Relaxed structures from a DFT study of the reaction Cu* + TiCl4(g) → [1 Ti in Cu's place, with 2 Cl adsorbed]* + CuCl2(g) at a top Cu atom (originally bonded to 3 O) on bare CuO(111)

They can include metastable forms and reference structures, such as a clean host or a free molecule. Learned potentials proposed many of the starting structures, and made any amorphous part.

A slab (Cl2Cu63O64Ti, net moment 3 μB), relaxed in r2SCAN+rVV10 with the first 32 atoms held:
130
Lattice="11.4928 0 0 -4.6043 12.0532 0 0 0 27.5" pbc="T T F"
O -0.957 4.084 6
O 1.908 4.104 6.036
O 4.789 4.084 6
O 7.654 4.104 6.036
O -3.258 10.11 6.002
O -0.391 10.13 6.024
O 2.489 10.11 6.002
O 5.355 10.13 6.024
Cu 0.477 5.282 6.406
Cu 3.379 5.284 6.414
Cu 6.224 5.282 6.406
Cu 9.125 5.284 6.414
Cu -1.823 11.306 6.404
Cu 1.077 11.31 6.412
Cu 3.924 11.306 6.404
Cu 6.823 11.31 6.412
Cu 1.653 2.388 6.542
Cu 4.533 2.367 6.522
Cu 7.399 2.388 6.542
Cu 10.28 2.367 6.522
Cu -0.644 8.418 6.542
Cu 2.236 8.392 6.523
Cu 5.103 8.418 6.542
Cu 7.982 8.392 6.523
O 1.373 0.529 6.86
O 4.236 0.52 6.859
O 7.12 0.529 6.86
O 9.982 0.52 6.859
O 1.934 6.548 6.859
O 7.68 6.548 6.859
O -0.93 6.558 6.861
O 4.816 6.558 6.861
O 10.29 2.595 8.44
O 2.309 8.611 8.431
O 8.061 8.612 8.437
O 1.65 2.564 8.461
O 4.552 2.561 8.452
O 7.405 2.569 8.465
O -0.591 8.585 8.472
O 5.158 8.573 8.469
Cu 1.365 0.724 8.82
Cu 4.227 0.725 8.842
Cu 7.104 0.72 8.816
Cu 9.985 0.756 8.81
Cu 4.888 6.721 8.833
Cu -0.876 6.754 8.842
Cu 1.999 6.771 8.793
Cu 7.76 6.786 8.824
Cu 0.241 3.791 8.886
Cu 3.095 3.754 8.874
Cu 5.99 3.78 8.9
Cu 8.836 3.787 8.863
Cu -2.004 9.803 8.919
Cu 0.845 9.781 8.889
Cu 3.745 9.809 8.885
Cu 6.59 9.783 8.873
O 1.681 4.965 9.337
O 5.177 10.992 9.346
O 4.533 4.926 9.375
O -1.21 4.965 9.358
O 7.422 4.99 9.352
O -3.468 10.966 9.362
O -0.57 10.959 9.433
O 2.28 10.964 9.352
O 7.056 1.043 10.727
O 9.936 1.021 10.747
O 1.328 1.079 10.728
O 2.087 7.032 10.708
O 4.147 0.999 10.788
O 5.03 7.007 10.755
O 7.88 7.045 10.773
O -0.769 7.067 10.789
Cu -0.13 2.225 11.233
Cu 5.59 2.182 11.235
Cu 8.496 2.215 11.202
Cu 3.573 8.175 11.172
Cu 2.75 2.251 11.272
Cu 4.558 5.226 11.296
Cu -1.237 5.265 11.268
Cu 1.652 5.26 11.257
Cu 7.395 5.251 11.281
Cu -2.191 8.249 11.326
Cu 0.702 8.232 11.277
Cu 6.465 8.232 11.278
Cu -3.467 11.315 11.261
Cu 2.295 11.281 11.269
Cu 5.173 11.251 11.28
Cu -0.598 11.224 11.373
O 7.032 3.41 11.632
O 9.917 3.42 11.628
O 2.207 9.403 11.626
O 1.28 3.46 11.746
O 4.991 9.397 11.659
O -3.618 9.474 11.74
O 4.211 3.398 11.755
O -0.698 9.396 11.967
O -1.405 5.388 13.227
O 4.429 5.474 13.211
O 7.246 5.475 13.236
O 1.556 5.69 13.159
O 2.25 11.527 13.194
O 5.135 11.497 13.231
O -3.485 11.596 13.179
O -0.689 11.537 13.297
Cu 9.898 3.544 13.55
Cu 2.043 9.503 13.502
Cu 7.017 3.629 13.553
Cu 0.049 6.623 13.623
Cu 2.969 6.849 13.609
Cu 4.777 9.667 13.559
Cu 2.534 0.725 13.696
Cu 5.432 0.702 13.68
Cu 8.281 0.702 13.66
Cu 11.178 0.728 13.67
Cu 4.072 3.641 13.707
Cu 1.491 3.736 13.67
Cu 5.802 6.749 13.664
Cu 8.683 6.695 13.679
Cu 7.782 9.703 13.675
O 7.264 7.926 13.947
O 1.153 1.907 13.991
O 6.856 1.896 14.048
Ti -0.743 9.589 14.008
O 3.973 1.812 14.12
O 9.741 1.852 14.124
O -1.305 7.816 14.054
O 4.362 7.972 14.081
O 0.762 9.475 14.823
Cl 2.708 4.206 15.516
Cl -2.469 10.163 15.576

A slab (Cl2Cu63O64Ti, net moment 1 μB), relaxed in r2SCAN+rVV10 with the first 32 atoms held:
130
Lattice="11.4928 0 0 -4.6043 12.0532 0 0 0 27.5" pbc="T T F"
O -0.957 4.084 6
O 1.908 4.104 6.036
O 4.789 4.084 6
O 7.654 4.104 6.036
O -3.258 10.11 6.002
O -0.391 10.13 6.024
O 2.489 10.11 6.002
O 5.355 10.13 6.024
Cu 0.477 5.282 6.406
Cu 3.379 5.284 6.414
Cu 6.224 5.282 6.406
Cu 9.125 5.284 6.414
Cu -1.823 11.306 6.404
Cu 1.077 11.31 6.412
Cu 3.924 11.306 6.404
Cu 6.823 11.31 6.412
Cu 1.653 2.388 6.542
Cu 4.533 2.367 6.522
Cu 7.399 2.388 6.542
Cu 10.28 2.367 6.522
Cu -0.644 8.418 6.542
Cu 2.236 8.392 6.523
Cu 5.103 8.418 6.542
Cu 7.982 8.392 6.523
O 1.373 0.529 6.86
O 4.236 0.52 6.859
O 7.12 0.529 6.86
O 9.982 0.52 6.859
O 1.934 6.548 6.859
O 7.68 6.548 6.859
O -0.93 6.558 6.861
O 4.816 6.558 6.861
O 10.306 2.593 8.441
O 2.327 8.608 8.434
O 8.082 8.611 8.433
O 1.663 2.566 8.462
O 4.561 2.561 8.452
O 7.415 2.564 8.464
O -0.57 8.574 8.476
O 5.176 8.58 8.465
Cu 1.376 0.72 8.815
Cu 4.245 0.719 8.841
Cu 7.12 0.72 8.82
Cu 9.993 0.759 8.811
Cu 4.903 6.732 8.825
Cu 2.011 6.774 8.802
Cu 7.775 6.782 8.816
Cu 0.254 3.789 8.894
Cu 3.108 3.761 8.867
Cu 6.001 3.779 8.891
Cu 8.848 3.777 8.87
Cu -0.865 6.74 8.851
Cu -1.982 9.795 8.922
Cu 0.862 9.776 8.895
Cu 3.762 9.812 8.882
Cu 6.612 9.784 8.869
O 1.695 4.973 9.341
O 7.434 4.979 9.343
O 5.197 10.995 9.338
O -1.199 4.947 9.381
O 4.548 4.94 9.353
O -3.444 10.961 9.358
O -0.551 10.953 9.439
O 2.296 10.964 9.357
O 7.097 1.05 10.731
O 9.937 1.03 10.749
O 1.33 1.067 10.721
O 2.111 7.028 10.736
O 5.046 7.02 10.748
O 4.186 0.989 10.786
O -0.74 7.047 10.794
O 7.899 7.042 10.751
Cu -0.121 2.213 11.23
Cu 2.772 2.217 11.236
Cu 5.626 2.186 11.237
Cu 8.516 2.243 11.241
Cu 3.593 8.187 11.171
Cu -1.212 5.242 11.289
Cu 4.572 5.246 11.275
Cu 7.395 5.247 11.262
Cu 1.685 5.256 11.268
Cu -2.166 8.233 11.325
Cu 0.718 8.229 11.289
Cu 6.493 8.232 11.265
Cu -3.453 11.305 11.26
Cu 2.327 11.284 11.272
Cu 5.185 11.253 11.267
Cu -0.566 11.222 11.385
O 2.224 9.406 11.636
O 1.321 3.443 11.674
O 4.202 3.412 11.65
O 7.033 3.417 11.699
O 9.972 3.398 11.746
O 5.02 9.402 11.651
O -3.59 9.462 11.726
O -0.684 9.392 11.96
O 7.264 5.552 13.15
O -1.367 5.413 13.213
O 4.448 5.447 13.229
O 2.325 11.533 13.202
O 5.119 11.487 13.234
O -3.494 11.594 13.166
O 1.584 5.6 13.258
O -0.613 11.526 13.31
Cu 2.069 9.469 13.511
Cu 8.319 0.663 13.642
Cu 11.204 0.733 13.641
Cu 4.247 3.599 13.572
Cu 1.368 3.697 13.583
Cu 7.193 3.678 13.646
Cu 3.005 6.8 13.609
Cu 4.777 9.646 13.55
Cu 5.468 0.699 13.696
Cu 2.568 0.765 13.71
Cu 9.775 3.589 13.682
Cu 0.077 6.615 13.652
Cu 8.705 6.721 13.684
Cu 5.831 6.762 13.655
Cu -3.702 9.72 13.666
O 6.952 1.842 13.974
O 1.124 1.967 14.043
O 7.28 7.954 13.961
Ti -0.696 9.608 14.012
O 9.724 1.766 14.083
O 4.064 1.904 14.141
O -1.262 7.827 14.052
O 4.366 7.95 14.086
O 0.806 9.469 14.839
Cl 8.491 4.132 15.501
Cl -2.434 10.181 15.563

A slab (Cl2Cu63O64Ti, net moment 1 μB), relaxed in r2SCAN+rVV10 with the first 32 atoms held:
130
Lattice="11.4928 0 0 -4.6043 12.0532 0 0 0 27.5" pbc="T T F"
O -0.957 4.084 6
O 1.908 4.104 6.036
O 4.789 4.084 6
O 7.654 4.104 6.036
O -3.258 10.11 6.002
O -0.391 10.13 6.024
O 2.489 10.11 6.002
O 5.355 10.13 6.024
Cu 0.477 5.282 6.406
Cu 3.379 5.284 6.414
Cu 6.224 5.282 6.406
Cu 9.125 5.284 6.414
Cu -1.823 11.306 6.404
Cu 1.077 11.31 6.412
Cu 3.924 11.306 6.404
Cu 6.823 11.31 6.412
Cu 1.653 2.388 6.542
Cu 4.533 2.367 6.522
Cu 7.399 2.388 6.542
Cu 10.28 2.367 6.522
Cu -0.644 8.418 6.542
Cu 2.236 8.392 6.523
Cu 5.103 8.418 6.542
Cu 7.982 8.392 6.523
O 1.373 0.529 6.86
O 4.236 0.52 6.859
O 7.12 0.529 6.86
O 9.982 0.52 6.859
O 1.934 6.548 6.859
O 7.68 6.548 6.859
O -0.93 6.558 6.861
O 4.816 6.558 6.861
O 10.312 2.592 8.44
O 2.301 8.602 8.439
O 8.051 8.612 8.435
O 1.663 2.574 8.465
O 4.557 2.565 8.451
O 7.416 2.559 8.463
O -0.602 8.583 8.469
O 5.152 8.581 8.465
Cu 1.374 0.722 8.813
Cu 4.237 0.721 8.833
Cu 7.115 0.7 8.802
Cu 9.992 0.746 8.803
Cu 4.863 6.747 8.838
Cu -0.876 6.754 8.843
Cu 1.997 6.785 8.833
Cu 7.746 6.784 8.817
Cu 0.257 3.804 8.887
Cu 3.105 3.772 8.872
Cu 5.999 3.784 8.878
Cu 8.85 3.779 8.855
Cu -2.012 9.802 8.915
Cu 0.832 9.767 8.899
Cu 3.738 9.79 8.911
Cu 6.583 9.784 8.876
O 4.547 4.949 9.347
O 7.433 4.979 9.335
O -1.201 4.963 9.354
O 1.696 4.988 9.367
O 2.271 10.935 9.372
O -3.473 10.966 9.355
O -0.578 10.957 9.429
O 5.166 10.982 9.359
O 7.095 1.031 10.692
O 9.964 1.013 10.731
O 1.35 1.057 10.723
O 4.196 0.984 10.775
O 7.835 7.039 10.757
O -0.773 7.068 10.783
O 2.072 7.067 10.792
O 4.959 7.057 10.763
Cu -0.103 2.21 11.186
Cu 2.784 2.214 11.229
Cu 5.633 2.179 11.185
Cu 8.527 2.205 11.186
Cu 4.582 5.243 11.264
Cu 7.416 5.232 11.263
Cu -1.218 5.258 11.264
Cu 1.689 5.262 11.3
Cu -2.224 8.231 11.301
Cu 6.423 8.238 11.279
Cu -3.449 11.297 11.258
Cu 2.312 11.277 11.264
Cu 5.211 11.252 11.292
Cu 0.678 8.245 11.367
Cu 3.523 8.23 11.354
Cu -0.554 11.224 11.376
O 4.222 3.396 11.625
O 7.067 3.386 11.639
O 9.959 3.398 11.611
O 1.327 3.429 11.682
O 7.851 9.46 11.718
O 4.999 9.431 11.752
O -0.763 9.404 11.926
O 2.108 9.455 11.897
O 2.438 11.724 13.117
O -1.365 5.358 13.207
O 4.553 5.367 13.207
O 7.329 5.453 13.216
O -3.424 11.578 13.174
O 5.251 11.601 13.207
O 1.617 5.523 13.294
O -0.501 11.528 13.3
Cu 9.973 3.543 13.544
Cu 1.418 3.643 13.605
Cu 4.311 3.557 13.567
Cu 7.136 3.628 13.573
Cu 3.038 6.674 13.645
Cu 5.885 6.699 13.617
Cu 8.746 6.67 13.648
Cu -0.189 0.736 13.681
Cu 2.669 0.717 13.718
Cu 5.552 0.774 13.727
Cu 8.438 0.78 13.712
Cu 0.143 6.58 13.65
Cu -3.68 9.684 13.657
Cu 4.83 9.7 13.67
Cu 2.327 9.949 13.814
O 4.44 7.855 13.91
O 7.325 7.896 13.924
Ti -0.708 9.538 13.943
O -1.267 7.775 13.994
O 1.236 1.905 14.072
O 4.097 1.884 14.197
O 7.033 1.931 14.18
O 9.89 1.859 14.169
O 0.805 9.252 14.661
Cl -2.398 10.134 15.548
Cl 3.741 10.333 15.563

A slab (Cl2Cu63O64Ti, net moment 1 μB), relaxed in r2SCAN+rVV10 with the first 32 atoms held:
130
Lattice="11.4928 0 0 -4.6043 12.0532 0 0 0 27.5" pbc="T T F"
O -0.957 4.084 6
O 1.908 4.104 6.036
O 4.789 4.084 6
O 7.654 4.104 6.036
O -3.258 10.11 6.002
O -0.391 10.13 6.024
O 2.489 10.11 6.002
O 5.355 10.13 6.024
Cu 0.477 5.282 6.406
Cu 3.379 5.284 6.414
Cu 6.224 5.282 6.406
Cu 9.125 5.284 6.414
Cu -1.823 11.306 6.404
Cu 1.077 11.31 6.412
Cu 3.924 11.306 6.404
Cu 6.823 11.31 6.412
Cu 1.653 2.388 6.542
Cu 4.533 2.367 6.522
Cu 7.399 2.388 6.542
Cu 10.28 2.367 6.522
Cu -0.644 8.418 6.542
Cu 2.236 8.392 6.523
Cu 5.103 8.418 6.542
Cu 7.982 8.392 6.523
O 1.373 0.529 6.86
O 4.236 0.52 6.859
O 7.12 0.529 6.86
O 9.982 0.52 6.859
O 1.934 6.548 6.859
O 7.68 6.548 6.859
O -0.93 6.558 6.861
O 4.816 6.558 6.861
O 4.577 2.563 8.445
O 10.327 2.593 8.442
O 2.29 8.604 8.442
O 8.035 8.612 8.434
O 7.439 2.545 8.473
O 1.676 2.573 8.463
O -0.612 8.583 8.468
O 5.136 8.589 8.463
Cu 1.371 0.725 8.808
Cu 4.243 0.721 8.819
Cu 7.118 0.692 8.834
Cu 9.991 0.757 8.81
Cu 4.877 6.742 8.817
Cu -0.873 6.756 8.847
Cu 1.993 6.781 8.83
Cu 7.758 6.78 8.816
Cu 0.272 3.803 8.893
Cu 3.122 3.766 8.861
Cu 6.023 3.774 8.878
Cu 8.87 3.776 8.867
Cu -2.027 9.801 8.905
Cu 0.824 9.768 8.902
Cu 3.723 9.802 8.909
Cu 6.567 9.793 8.865
O 4.566 4.941 9.325
O 7.452 4.974 9.339
O -3.486 10.969 9.34
O -1.184 4.966 9.372
O 1.714 4.98 9.363
O 2.258 10.935 9.408
O -0.59 10.954 9.407
O 5.152 10.999 9.353
O 4.193 0.989 10.745
O 7.1 1.011 10.75
O 9.952 1.022 10.749
O 1.336 1.058 10.714
O 4.99 7.035 10.735
O 2.065 7.043 10.791
O 7.874 7.036 10.753
O -0.751 7.086 10.789
Cu -0.109 2.215 11.2
Cu 2.786 2.21 11.211
Cu 5.637 2.169 11.199
Cu 8.531 2.214 11.218
Cu 4.637 5.23 11.235
Cu 6.442 8.226 11.238
Cu -3.517 11.304 11.242
Cu 1.738 5.234 11.299
Cu 7.503 5.224 11.268
Cu -1.128 5.274 11.286
Cu -2.204 8.241 11.323
Cu 3.532 8.186 11.264
Cu -0.641 11.231 11.338
Cu 2.272 11.25 11.323
Cu 5.136 11.26 11.291
Cu 0.676 8.252 11.367
O 4.228 3.401 11.611
O 7.072 3.398 11.641
O 9.966 3.433 11.634
O 4.971 9.406 11.648
O 1.339 3.413 11.667
O 7.843 9.457 11.693
O 2.166 9.384 11.861
O -0.759 9.423 11.979
O -3.62 11.586 13.14
O -1.101 5.396 13.249
O 4.73 5.374 13.182
O 7.569 5.423 13.219
O -0.772 11.618 13.205
O 2.183 11.581 13.232
O 1.81 5.453 13.268
O 5.034 11.499 13.252
Cu 4.294 3.567 13.543
Cu 1.4 3.627 13.59
Cu 7.156 3.614 13.563
Cu 10 3.562 13.562
Cu 6.147 6.678 13.611
Cu 4.882 9.624 13.555
Cu 7.766 9.7 13.626
Cu 8.197 0.736 13.685
Cu 11.081 0.733 13.686
Cu 2.417 0.792 13.68
Cu 5.328 0.755 13.735
Cu -2.493 6.702 13.675
Cu 0.327 6.578 13.824
Cu 3.368 6.567 13.775
Cu 1.919 9.766 13.759
O 7.553 7.873 13.936
O 4.743 7.863 14.008
Ti -0.878 9.752 14.038
O 6.8 1.931 14.116
O 9.652 1.883 14.116
O 0.994 1.956 14.115
O -1.033 7.868 14.118
O 3.901 1.935 14.161
Cl 1.967 7.754 15.003
O 0.508 10.099 14.963
Cl -2.635 10.207 15.579

A slab (Cl2Cu63O64Ti, net moment 1 μB), relaxed in r2SCAN+rVV10 with the first 32 atoms held:
130
Lattice="11.4928 0 0 -4.6043 12.0532 0 0 0 27.5" pbc="T T F"
O -0.957 4.084 6
O 1.908 4.104 6.036
O 4.789 4.084 6
O 7.654 4.104 6.036
O -3.258 10.11 6.002
O -0.391 10.13 6.024
O 2.489 10.11 6.002
O 5.355 10.13 6.024
Cu 0.477 5.282 6.406
Cu 3.379 5.284 6.414
Cu 6.224 5.282 6.406
Cu 9.125 5.284 6.414
Cu -1.823 11.306 6.404
Cu 1.077 11.31 6.412
Cu 3.924 11.306 6.404
Cu 6.823 11.31 6.412
Cu 1.653 2.388 6.542
Cu 4.533 2.367 6.522
Cu 7.399 2.388 6.542
Cu 10.28 2.367 6.522
Cu -0.644 8.418 6.542
Cu 2.236 8.392 6.523
Cu 5.103 8.418 6.542
Cu 7.982 8.392 6.523
O 1.373 0.529 6.86
O 4.236 0.52 6.859
O 7.12 0.529 6.86
O 9.982 0.52 6.859
O 1.934 6.548 6.859
O 7.68 6.548 6.859
O -0.93 6.558 6.861
O 4.816 6.558 6.861
O 10.308 2.586 8.442
O 2.307 8.603 8.437
O 8.053 8.611 8.438
O 1.659 2.57 8.466
O 4.551 2.568 8.451
O 7.41 2.569 8.457
O -0.599 8.581 8.471
O 5.156 8.581 8.468
Cu 1.381 0.72 8.82
Cu 4.243 0.726 8.835
Cu 7.127 0.716 8.793
Cu 10.003 0.743 8.816
Cu -0.879 6.744 8.837
Cu 4.867 6.745 8.838
Cu 2.002 6.779 8.823
Cu 7.74 6.782 8.817
Cu 0.251 3.795 8.895
Cu 3.097 3.768 8.876
Cu 5.993 3.786 8.88
Cu 8.847 3.775 8.859
Cu -2.011 9.803 8.912
Cu 0.836 9.776 8.88
Cu 3.744 9.8 8.899
Cu 6.586 9.785 8.885
O 7.429 4.976 9.335
O 2.276 10.954 9.333
O 4.539 4.948 9.354
O -1.207 4.953 9.362
O 1.689 4.983 9.37
O -3.468 10.966 9.364
O -0.575 10.965 9.416
O 5.172 10.983 9.377
O 7.132 1.049 10.682
O 1.379 1.054 10.733
O 4.225 0.983 10.785
O 9.997 1.009 10.751
O 4.961 7.047 10.769
O 7.817 7.027 10.758
O -0.778 7.052 10.773
O 2.086 7.054 10.776
Cu -0.074 2.207 11.215
Cu 2.808 2.211 11.247
Cu 5.66 2.175 11.193
Cu 8.565 2.205 11.21
Cu 2.352 11.298 11.221
Cu 4.556 5.244 11.269
Cu 7.41 5.219 11.263
Cu -1.198 5.251 11.278
Cu 1.679 5.268 11.306
Cu -2.24 8.212 11.268
Cu 0.682 8.244 11.267
Cu 3.53 8.239 11.297
Cu 6.419 8.234 11.299
Cu 5.242 11.245 11.322
Cu -3.415 11.289 11.273
Cu -0.512 11.222 11.367
O 4.247 3.395 11.643
O 7.09 3.378 11.648
O 9.987 3.404 11.647
O 1.355 3.437 11.689
O 7.858 9.448 11.719
O 4.99 9.42 11.767
O 2.104 9.466 11.758
O -0.774 9.391 11.854
O 2.505 11.658 13.085
O -1.295 5.394 13.24
O 4.496 5.369 13.234
O 7.301 5.426 13.213
O -3.31 11.535 13.18
O 5.354 11.534 13.238
O 1.584 5.586 13.312
O -0.361 11.406 13.327
Cu 4.32 3.517 13.577
Cu 10.081 3.541 13.581
Cu 7.16 3.596 13.573
Cu 1.448 3.676 13.609
Cu 8.688 6.638 13.644
Cu 3.097 6.651 13.646
Cu 5.876 6.693 13.636
Cu -0.086 0.722 13.708
Cu 2.756 0.672 13.731
Cu 5.669 0.729 13.726
Cu 8.529 0.758 13.714
Cu 0.074 6.705 13.666
Cu -3.602 9.666 13.668
Cu 4.823 9.7 13.689
Cu 2.276 9.865 13.686
Ti -0.575 9.453 13.804
O -1.427 7.845 13.91
O 4.434 7.855 13.943
O 7.305 7.902 13.939
O 1.353 1.93 14.048
O 4.207 1.828 14.173
O 7.086 1.919 14.187
O 9.996 1.871 14.211
O 0.967 8.556 14.157
Cl -2.132 10.137 15.522
Cl 3.545 10.248 15.53
